Ag2Cu3S4 (P-43m)

Ag2Cu3S4 was derived from Ag2Cu3Se4 (P-43m; itself a randomly generated crystal) by replacing Se by S.

How was it computed?
Structure relaxed by PBEsol in the program GPAW. Relaxed separately: the machine-learned potential PET-MAD-S 1.6.

Computing times, on virtual CPUs of a shared server
Method | k-points | One run
PBEsol (GPAW) | 6×6×6 | 1.8 min on 2 CPUs
PET-MAD-S 1.6 | n/a | under 1 s on 1 CPU
One run is the wall time to compute the 9-atom cell from scratch, at fixed geometry with those k-points, plus any analysis of its bands, orbitals and charges, which differs between methods.

The density of states is a broadened average over interpolated bands, and can be 20% or more from the value at the Fermi level itself. In a related crystal, the density of states at E_F still moved on a denser k-mesh. The formation energy's elemental references include the S8 molecule.

Where are the atoms?
The crystal is cubic (P-43m). Its primitive cell in JSON:
{"lattice_angstrom": [[-5.5038, 0.0, 0.0], [0.0, -5.5038, 0.0], [0.0, 0.0, 5.5038]], "species": ["Cu", "Cu", "Cu", "S", "S", "S", "S", "Ag", "Ag"], "fractional": [[0.5, 0.0, 0.0], [0.0, 0.5, 0.0], [0.0, 0.0, 0.5], [0.749, 0.749, 0.251], [0.251, 0.749, 0.749], [0.749, 0.251, 0.749], [0.251, 0.251, 0.251], [0.0, 0.0, 0.0], [0.5, 0.5, 0.5]]}

What does the calculation predict?
Method | Formation energy (eV/atom) | Volume per atom (Å³) | Bulk modulus (GPa) | Density of states at E_F (states/eV per atom)
PBEsol | −0.010 | 18.52 | n/a | 0.76
PET-MAD-S 1.6 | −0.052 | 18.97 | 76 | n/a

It has no band gap in PBEsol, and the states at the Fermi level are mainly Cu d and S p.

What is known of its stability?
At 0 K, PET-MAD-S 1.6 finds no imaginary vibration in a supercell of 72 atoms.